Relaxed structures from a DFT study of gaseous CoCp2; name: bis(cyclopentadienyl)cobalt

They can include metastable forms and fragments. An ion may have rearranged or come apart. Learned potentials proposed many of the starting structures.

The cation of CoCp2 (10 C, 1 Co and 10 H atoms, charge +1, singlet), relaxed in ωB97X-D3(BJ):
21
pbc="F F F"
Co 0 0 0
C 1.133 0.265 1.664
C 1.886 -0.391 0.644
C 1.913 0.462 -0.501
C 1.177 1.644 -0.189
C 0.695 1.523 1.15
H 0.9 -0.141 2.648
H 2.327 -1.385 0.712
H 2.378 0.232 -1.46
H 0.982 2.475 -0.866
H 0.067 2.245 1.672
C -1.134 -0.263 -1.663
C -0.695 -1.521 -1.152
C -1.176 -1.645 0.187
C -1.912 -0.464 0.502
C -1.887 0.39 -0.641
H -0.901 0.145 -2.647
H -0.068 -2.242 -1.676
H -0.98 -2.477 0.863
H -2.376 -0.236 1.462
H -2.329 1.384 -0.708

The anion of CoCp2 (10 C, 1 Co and 10 H atoms, charge -1, triplet), relaxed in ωB97X-D3(BJ):
21
pbc="F F F"
Co 0 0 0
C -2.054 0.16 0.94
C -1.099 0.692 1.856
C -0.211 -0.36 2.227
C -0.617 -1.542 1.541
C -1.755 -1.22 0.745
H -2.867 0.714 0.467
H -1.054 1.724 2.208
H 0.634 -0.274 2.913
H -0.137 -2.52 1.609
H -2.301 -1.91 0.097
C 1.193 1.601 -1.07
C 0.24 1.065 -1.985
C 0.541 -0.315 -2.177
C 1.68 -0.632 -1.381
C 2.083 0.552 -0.696
H 1.231 2.632 -0.714
H -0.579 1.615 -2.453
H -0.008 -1.008 -2.818
H 2.158 -1.611 -1.306
H 2.922 0.638 -0.004
